Relaxed structures from a DFT study of Hf(OtBu)4 adsorbed on Ru(0001), with a full layer of H in fcc hollows

They can include metastable forms and reference structures, such as a clean host or a free molecule. Learned potentials proposed many of the starting structures, and made any amorphous part.

A slab (C16H61HfO4Ru100), relaxed in r2SCAN+rVV10 with the first 50 atoms held:
182
Lattice="13.485 0 0 -6.7425 11.6784 0 0 0 31" pbc="T T F"
Ru 0 1.557 5
Ru 2.697 1.557 5
Ru 5.394 1.557 5
Ru 8.091 1.557 5
Ru 10.788 1.557 5
Ru -1.349 3.893 5
Ru 1.349 3.893 5
Ru 4.045 3.893 5
Ru 6.742 3.893 5
Ru 9.44 3.893 5
Ru -2.697 6.229 5
Ru 0 6.229 5
Ru 2.697 6.229 5
Ru 5.394 6.229 5
Ru 8.091 6.229 5
Ru -4.045 8.564 5
Ru -1.349 8.564 5
Ru 1.349 8.564 5
Ru 4.045 8.564 5
Ru 6.742 8.564 5
Ru -5.394 10.9 5
Ru -2.697 10.9 5
Ru 0 10.9 5
Ru 2.697 10.9 5
Ru 5.394 10.9 5
Ru 1.349 0.779 7.126
Ru 4.045 0.779 7.126
Ru 6.742 0.779 7.126
Ru 9.44 0.779 7.126
Ru 12.136 0.779 7.126
Ru 0 3.114 7.126
Ru 2.697 3.114 7.126
Ru 5.394 3.114 7.126
Ru 8.091 3.114 7.126
Ru 10.788 3.114 7.126
Ru -1.349 5.45 7.126
Ru 1.349 5.45 7.126
Ru 4.045 5.45 7.126
Ru 6.742 5.45 7.126
Ru 9.44 5.45 7.126
Ru -2.697 7.786 7.126
Ru 0 7.786 7.126
Ru 2.697 7.786 7.126
Ru 5.394 7.786 7.126
Ru 8.091 7.786 7.126
Ru -4.045 10.121 7.126
Ru -1.349 10.121 7.126
Ru 1.349 10.121 7.126
Ru 4.045 10.121 7.126
Ru 6.742 10.121 7.126
Ru 0.003 1.555 9.235
Ru 2.7 1.556 9.236
Ru 5.397 1.555 9.235
Ru 8.094 1.555 9.235
Ru 10.791 1.555 9.236
Ru -1.346 3.891 9.235
Ru 1.351 3.891 9.234
Ru 4.048 3.891 9.235
Ru 6.745 3.891 9.234
Ru 9.443 3.891 9.235
Ru -2.694 6.227 9.235
Ru 0.002 6.227 9.235
Ru 2.699 6.227 9.235
Ru 5.397 6.227 9.235
Ru 8.094 6.227 9.235
Ru -4.043 8.563 9.234
Ru -1.346 8.563 9.234
Ru 1.351 8.563 9.235
Ru 4.048 8.562 9.234
Ru 6.745 8.563 9.235
Ru -5.391 10.898 9.234
Ru -2.694 10.898 9.234
Ru 0.002 10.898 9.234
Ru 2.699 10.899 9.235
Ru 5.397 10.899 9.235
Ru 1.348 0.778 11.347
Ru 4.046 0.777 11.345
Ru 6.744 0.778 11.347
Ru 9.44 0.778 11.347
Ru 12.137 0.778 11.348
Ru 0.001 3.114 11.348
Ru 2.696 3.115 11.345
Ru 5.395 3.115 11.345
Ru 8.091 3.114 11.348
Ru 10.788 3.114 11.347
Ru -1.349 5.449 11.347
Ru 1.349 5.449 11.345
Ru 4.046 5.45 11.35
Ru 6.742 5.449 11.345
Ru 9.44 5.449 11.347
Ru -2.697 7.785 11.347
Ru -0.001 7.786 11.345
Ru 2.698 7.786 11.345
Ru 5.393 7.785 11.345
Ru 8.093 7.786 11.345
Ru -4.045 10.121 11.347
Ru -1.348 10.121 11.347
Ru 1.349 10.122 11.347
Ru 4.046 10.12 11.348
Ru 6.743 10.122 11.347
H 0 0 12.382
H 2.697 0.001 12.38
H 5.393 0 12.379
H 8.089 0 12.382
H 10.787 -0.001 12.381
H -1.348 2.337 12.381
H 1.34 2.334 12.377
H 4.045 2.328 12.366
H 6.749 2.334 12.377
H 9.438 2.337 12.381
H -2.698 4.673 12.382
H -0.006 4.667 12.377
H 2.702 4.678 12.38
H 5.385 4.674 12.38
H 8.095 4.666 12.377
H -4.047 7.008 12.38
H -1.349 7.008 12.379
H 1.34 7.011 12.366
H 4.046 6.999 12.38
H 6.749 7.012 12.366
H -5.394 9.343 12.379
H -2.698 9.343 12.381
H -0.001 9.342 12.38
H 2.698 9.351 12.378
H 5.391 9.35 12.377
H 5.348 3.035 14.569
H 2.829 3.187 14.563
H 1.299 5.523 14.554
H 6.59 5.518 14.553
H 2.672 7.644 14.557
H 5.449 7.772 14.562
H 5.275 1.274 14.748
H 8.183 6.272 14.747
H 7.008 8.596 14.744
H 2.678 1.431 14.752
H -0.196 6.453 14.761
H 1.218 8.635 14.773
C 5.29 2.22 15.295
C 2.783 2.375 15.294
C 7.313 5.887 15.286
C 0.626 5.968 15.293
C 1.995 8.074 15.3
C 6.183 8.13 15.289
H 6.186 2.251 15.918
H 1.897 2.524 15.915
H 7.63 5.046 15.906
H 0.219 5.166 15.912
H 2.565 8.767 15.923
H 5.704 8.888 15.914
C 4.041 2.38 16.158
C 1.39 6.966 16.158
C 6.674 6.97 16.15
H 3.915 0.295 16.746
H 8.539 7.909 16.741
O 4.12 3.624 16.816
O 2.444 6.277 16.794
O 5.559 6.41 16.807
H -0.356 8.092 16.784
C 3.973 1.28 17.213
C 7.658 7.463 17.207
C 0.481 7.553 17.233
Hf 4.037 5.435 17.448
H 4.861 1.315 17.847
H 3.093 1.42 17.844
H 7.979 6.631 17.837
H 7.181 8.213 17.841
H 0.085 6.755 17.864
H 1.043 8.245 17.863
O 4.032 5.444 19.369
H 5.352 7.517 20.328
H 2.833 7.548 20.422
C 4.086 5.814 20.73
H 6.234 6.026 20.69
H 1.946 6.075 20.845
C 5.36 6.623 20.955
C 2.85 6.652 21.047
H 4.971 3.933 21.311
H 3.202 3.952 21.371
C 4.1 4.54 21.568
H 5.452 6.931 21.999
H 2.841 6.959 22.095
H 4.139 4.772 22.634

The free adsorbate (C16H36HfO4), relaxed in r2SCAN+rVV10:
57
C16H36HfO4
Hf -0.002 -0.063 0.079
C 3.657 1.727 -0.031
C 2.626 1.521 -1.137
C 3.114 0.482 -2.143
C 2.31 2.841 -1.834
O 1.436 1.044 -0.545
H 4.595 2.112 -0.436
H 3.277 2.437 0.706
H 3.859 0.781 0.474
H 3.29 -0.471 -1.64
H 4.042 0.802 -2.621
H 2.36 0.327 -2.917
H 1.545 2.686 -2.597
H 3.2 3.255 -2.311
H 1.933 3.565 -1.109
C -3.714 0.443 -1.799
C -2.708 1.387 -1.149
C -3.354 2.161 -0.004
C -2.118 2.344 -2.182
O -1.659 0.607 -0.618
H -4.107 -0.253 -1.056
H -4.549 0.998 -2.232
H -3.23 -0.133 -2.589
H -4.186 2.77 -0.361
H -3.727 1.468 0.751
H -2.619 2.819 0.465
H -1.366 2.982 -1.714
H -1.638 1.779 -2.984
H -2.892 2.978 -2.618
C -1.087 -3.143 -2.022
C 0.083 -3.168 -1.042
C -0.216 -4.096 0.132
C 1.369 -3.585 -1.747
O 0.267 -1.863 -0.536
H -1.273 -4.136 -2.437
H -1.992 -2.8 -1.517
H -0.871 -2.458 -2.844
H -1.125 -3.773 0.643
H 0.608 -4.071 0.847
H -0.354 -5.125 -0.206
H 1.281 -4.592 -2.16
H 1.592 -2.893 -2.56
H 2.203 -3.57 -1.043
C 1.15 1.173 3.664
C -0.002 0.212 3.385
C -1.333 0.828 3.809
C 0.223 -1.121 4.091
O -0.051 -0.029 1.997
H 1.232 1.391 4.731
H 2.091 0.737 3.325
H 0.993 2.111 3.129
H -1.348 1.032 4.881
H -2.152 0.148 3.571
H -1.498 1.766 3.274
H 0.267 -0.99 5.174
H 1.161 -1.568 3.756
H -0.589 -1.811 3.856

A slab (C16H61HfO4Ru100), relaxed in rev-vdW-DF2 with the first 50 atoms held:
182
Lattice="13.5565 0 0 -6.7782 11.7403 0 0 0 31.1643" pbc="T T F"
Ru 0 1.565 5.027
Ru 2.711 1.565 5.027
Ru 5.423 1.565 5.027
Ru 8.134 1.565 5.027
Ru 10.845 1.565 5.027
Ru -1.356 3.914 5.027
Ru 1.356 3.914 5.027
Ru 4.066 3.914 5.027
Ru 6.778 3.914 5.027
Ru 9.49 3.914 5.027
Ru -2.711 6.262 5.027
Ru 0 6.262 5.027
Ru 2.711 6.262 5.027
Ru 5.423 6.262 5.027
Ru 8.134 6.262 5.027
Ru -4.066 8.609 5.027
Ru -1.356 8.609 5.027
Ru 1.356 8.609 5.027
Ru 4.066 8.609 5.027
Ru 6.778 8.609 5.027
Ru -5.423 10.958 5.027
Ru -2.711 10.958 5.027
Ru 0 10.958 5.027
Ru 2.711 10.958 5.027
Ru 5.423 10.958 5.027
Ru 1.356 0.783 7.164
Ru 4.066 0.783 7.164
Ru 6.778 0.783 7.164
Ru 9.49 0.783 7.164
Ru 12.2 0.783 7.164
Ru 0 3.131 7.164
Ru 2.711 3.131 7.164
Ru 5.423 3.131 7.164
Ru 8.134 3.131 7.164
Ru 10.845 3.131 7.164
Ru -1.356 5.479 7.164
Ru 1.356 5.479 7.164
Ru 4.066 5.479 7.164
Ru 6.778 5.479 7.164
Ru 9.49 5.479 7.164
Ru -2.711 7.827 7.164
Ru 0 7.827 7.164
Ru 2.711 7.827 7.164
Ru 5.423 7.827 7.164
Ru 8.134 7.827 7.164
Ru -4.066 10.175 7.164
Ru -1.356 10.175 7.164
Ru 1.356 10.175 7.164
Ru 4.066 10.175 7.164
Ru 6.778 10.175 7.164
Ru 0.003 1.563 9.284
Ru 2.714 1.564 9.284
Ru 5.425 1.563 9.284
Ru 8.137 1.563 9.284
Ru 10.848 1.564 9.285
Ru -1.353 3.912 9.284
Ru 1.358 3.912 9.282
Ru 4.07 3.912 9.284
Ru 6.781 3.912 9.282
Ru 9.493 3.912 9.284
Ru -2.709 6.261 9.284
Ru 0.002 6.26 9.284
Ru 2.714 6.26 9.284
Ru 5.425 6.26 9.284
Ru 8.137 6.26 9.284
Ru -4.064 8.608 9.283
Ru -1.353 8.608 9.283
Ru 1.358 8.608 9.284
Ru 4.07 8.608 9.283
Ru 6.781 8.608 9.284
Ru -5.42 10.956 9.284
Ru -2.709 10.955 9.283
Ru 0.002 10.956 9.284
Ru 2.714 10.956 9.284
Ru 5.425 10.956 9.284
Ru 1.356 0.782 11.405
Ru 4.068 0.781 11.403
Ru 6.78 0.782 11.405
Ru 9.49 0.782 11.406
Ru 12.202 0.782 11.407
Ru 0.001 3.13 11.406
Ru 2.712 3.131 11.403
Ru 5.424 3.131 11.403
Ru 8.134 3.13 11.406
Ru 10.846 3.13 11.406
Ru -1.355 5.478 11.405
Ru 1.357 5.477 11.403
Ru 4.068 5.478 11.408
Ru 6.778 5.477 11.403
Ru 9.491 5.478 11.405
Ru -2.711 7.826 11.407
Ru 0 7.827 11.403
Ru 2.713 7.826 11.403
Ru 5.422 7.826 11.404
Ru 8.136 7.826 11.404
Ru -4.067 10.175 11.407
Ru -1.354 10.175 11.407
Ru 1.357 10.174 11.406
Ru 4.068 10.173 11.407
Ru 6.779 10.174 11.406
H 2.712 0.001 12.449
H 5.421 0.001 12.448
H -1.355 2.349 12.449
H 1.35 2.347 12.446
H 4.067 2.343 12.435
H 6.781 2.348 12.447
H 9.488 2.349 12.449
H -0.004 4.692 12.446
H 8.138 4.692 12.444
H -1.354 7.044 12.449
H 1.349 7.046 12.436
H 4.067 7.038 12.449
H 6.784 7.047 12.436
H 9.487 7.044 12.45
H -2.712 9.393 12.45
H 0 9.391 12.45
H 2.712 9.397 12.447
H 5.421 9.396 12.448
H 8.133 9.391 12.449
H 4.066 11.739 12.449
H 0 0 12.45
H 8.132 0 12.45
H -2.712 4.697 12.45
H 2.715 4.7 12.45
H 5.416 4.697 12.45
H 5.318 2.896 14.681
H 2.781 3.028 14.665
H 6.738 5.441 14.65
H 1.264 5.522 14.662
H 2.66 7.646 14.651
H 5.553 7.689 14.674
H 5.259 1.124 14.901
H 2.645 1.261 14.889
H 8.321 6.225 14.913
H -0.23 6.464 14.93
H 7.102 8.54 14.93
H 1.207 8.649 14.923
C 5.261 2.09 15.43
C 2.742 2.224 15.416
C 7.436 5.809 15.419
C 0.614 5.966 15.433
C 6.262 8.042 15.439
C 2.001 8.073 15.424
H 1.846 2.377 16.038
H 7.751 4.954 16.035
H 2.597 8.759 16.044
H 6.16 2.143 16.063
H 0.219 5.152 16.06
H 5.746 8.781 16.071
C 4.002 2.257 16.287
C 6.747 6.865 16.29
C 1.413 6.953 16.289
H 3.888 0.171 16.919
O 4.067 3.521 16.923
O 2.486 6.248 16.887
O 5.616 6.266 16.898
H 8.586 7.823 16.969
H -0.314 8.093 16.982
C 3.938 1.174 17.369
C 7.689 7.35 17.396
C 0.537 7.536 17.402
Hf 4.054 5.346 17.546
H 4.83 1.227 18.009
H 3.049 1.321 17.999
H 8.004 6.503 18.023
H 0.149 6.729 18.04
H 7.177 8.084 18.035
H 1.128 8.22 18.029
O 4.049 5.367 19.475
H 2.842 7.437 20.61
H 5.373 7.38 20.577
C 4.072 5.665 20.86
H 1.921 5.946 20.935
H 6.235 5.851 20.888
C 5.353 6.449 21.161
C 2.833 6.503 21.191
H 4.927 3.733 21.357
H 3.144 3.773 21.382
C 4.052 4.342 21.63
H 5.42 6.705 22.229
H 2.801 6.757 22.261
H 4.071 4.516 22.716

A slab (C16H61HfO4Ru100), relaxed in vdW-DF2 with the first 50 atoms held:
182
Lattice="13.9732 0 0 -6.9866 12.1011 0 0 0 32.1222" pbc="T T F"
Ru 0 1.613 5.181
Ru 2.795 1.613 5.181
Ru 5.589 1.613 5.181
Ru 8.384 1.613 5.181
Ru 11.178 1.613 5.181
Ru -1.398 4.034 5.181
Ru 1.398 4.034 5.181
Ru 4.191 4.034 5.181
Ru 6.986 4.034 5.181
Ru 9.782 4.034 5.181
Ru -2.795 6.455 5.181
Ru 0 6.455 5.181
Ru 2.795 6.455 5.181
Ru 5.589 6.455 5.181
Ru 8.384 6.455 5.181
Ru -4.191 8.874 5.181
Ru -1.398 8.874 5.181
Ru 1.398 8.874 5.181
Ru 4.191 8.874 5.181
Ru 6.986 8.874 5.181
Ru -5.589 11.295 5.181
Ru -2.795 11.295 5.181
Ru 0 11.295 5.181
Ru 2.795 11.295 5.181
Ru 5.589 11.295 5.181
Ru 1.398 0.807 7.384
Ru 4.191 0.807 7.384
Ru 6.986 0.807 7.384
Ru 9.782 0.807 7.384
Ru 12.575 0.807 7.384
Ru 0 3.227 7.384
Ru 2.795 3.227 7.384
Ru 5.589 3.227 7.384
Ru 8.384 3.227 7.384
Ru 11.178 3.227 7.384
Ru -1.398 5.647 7.384
Ru 1.398 5.647 7.384
Ru 4.191 5.647 7.384
Ru 6.986 5.647 7.384
Ru 9.782 5.647 7.384
Ru -2.795 8.068 7.384
Ru 0 8.068 7.384
Ru 2.795 8.068 7.384
Ru 5.589 8.068 7.384
Ru 8.384 8.068 7.384
Ru -4.191 10.487 7.384
Ru -1.398 10.487 7.384
Ru 1.398 10.487 7.384
Ru 4.191 10.487 7.384
Ru 6.986 10.487 7.384
Ru 0.002 1.612 9.57
Ru 2.797 1.612 9.569
Ru 5.592 1.612 9.569
Ru 8.386 1.612 9.57
Ru 11.181 1.612 9.571
Ru -1.395 4.032 9.569
Ru 1.399 4.032 9.567
Ru 4.194 4.032 9.568
Ru 6.989 4.032 9.567
Ru 9.784 4.032 9.57
Ru -2.792 6.453 9.569
Ru 0.002 6.452 9.569
Ru 2.797 6.452 9.569
Ru 5.591 6.452 9.568
Ru 8.387 6.452 9.569
Ru -4.189 8.873 9.569
Ru -1.395 8.873 9.569
Ru 1.4 8.873 9.569
Ru 4.194 8.873 9.567
Ru 6.989 8.873 9.569
Ru -5.586 11.293 9.569
Ru -2.792 11.293 9.569
Ru 0.002 11.293 9.569
Ru 2.797 11.293 9.569
Ru 5.592 11.293 9.569
Ru 1.397 0.807 11.757
Ru 4.191 0.805 11.755
Ru 6.986 0.807 11.757
Ru 9.781 0.807 11.757
Ru 12.576 0.807 11.757
Ru 0 3.228 11.757
Ru 2.793 3.229 11.752
Ru 5.59 3.229 11.753
Ru 8.383 3.228 11.758
Ru 11.178 3.227 11.757
Ru -1.398 5.647 11.756
Ru 1.398 5.645 11.753
Ru 4.191 5.647 11.759
Ru 6.985 5.645 11.752
Ru 9.781 5.647 11.757
Ru -2.795 8.067 11.758
Ru -0.002 8.069 11.753
Ru 2.796 8.068 11.752
Ru 5.587 8.068 11.751
Ru 8.385 8.069 11.754
Ru -4.193 10.488 11.758
Ru -1.397 10.488 11.758
Ru 1.397 10.488 11.757
Ru 4.192 10.487 11.757
Ru 6.986 10.488 11.756
H -0.001 0.001 12.779
H 2.794 0.004 12.78
H 5.586 0.003 12.78
H 8.381 0.001 12.779
H 11.177 -0.001 12.778
H -1.398 2.422 12.778
H 1.39 2.42 12.773
H 4.19 2.417 12.762
H 6.987 2.421 12.777
H 9.778 2.422 12.778
H -2.797 4.843 12.779
H -0.004 4.839 12.776
H 2.797 4.846 12.779
H 5.581 4.844 12.779
H 8.385 4.839 12.775
H -1.398 7.262 12.779
H 1.392 7.263 12.76
H 4.19 7.256 12.778
H 6.989 7.264 12.76
H 9.777 7.261 12.78
H -2.796 9.682 12.779
H 0 9.68 12.78
H 2.794 9.687 12.774
H 5.586 9.687 12.775
H 8.38 9.68 12.78
H 6.855 5.756 15.109
H 1.18 5.927 15.092
H 2.684 8.017 15.089
H 5.599 7.996 15.084
H 5.365 3.261 15.175
H 2.806 3.374 15.154
H 5.328 1.493 15.315
H 2.682 1.61 15.296
H 7.111 8.888 15.348
H 8.402 6.583 15.373
H -0.257 6.926 15.384
H 1.282 9.064 15.384
C 6.283 8.375 15.848
C 5.314 2.428 15.882
C 2.771 2.542 15.862
C 7.528 6.154 15.873
C 0.564 6.388 15.868
C 2.053 8.455 15.867
H 6.202 2.463 16.518
H 1.879 2.659 16.483
H 7.859 5.325 16.504
H 0.143 5.594 16.49
H 2.674 9.106 16.486
H 5.743 9.102 16.461
C 4.038 2.537 16.745
C 6.799 7.214 16.725
C 1.421 7.341 16.729
H 3.941 0.421 17.282
O 2.489 6.569 17.308
O 5.659 6.583 17.337
H 8.599 8.232 17.431
O 4.09 3.784 17.461
H -0.243 8.539 17.484
C 3.979 1.394 17.78
C 7.715 7.742 17.849
C 0.586 7.944 17.878
Hf 4.072 5.667 18.015
H 4.861 1.423 18.423
H 3.091 1.5 18.407
H 8.042 6.918 18.488
H 0.177 7.149 18.505
H 7.176 8.464 18.466
H 1.211 8.588 18.501
O 4.061 5.761 19.976
H 3.307 8.242 20.669
H 5.773 7.632 20.823
H 2.07 7.073 21.163
C 4.106 6.317 21.305
C 3.067 7.456 21.39
H 6.261 6.049 21.45
C 5.532 6.856 21.552
H 2.769 4.791 22.087
H 4.486 4.372 22.201
C 3.765 5.187 22.297
H 3.051 7.897 22.39
H 5.621 7.281 22.555
H 3.785 5.551 23.327
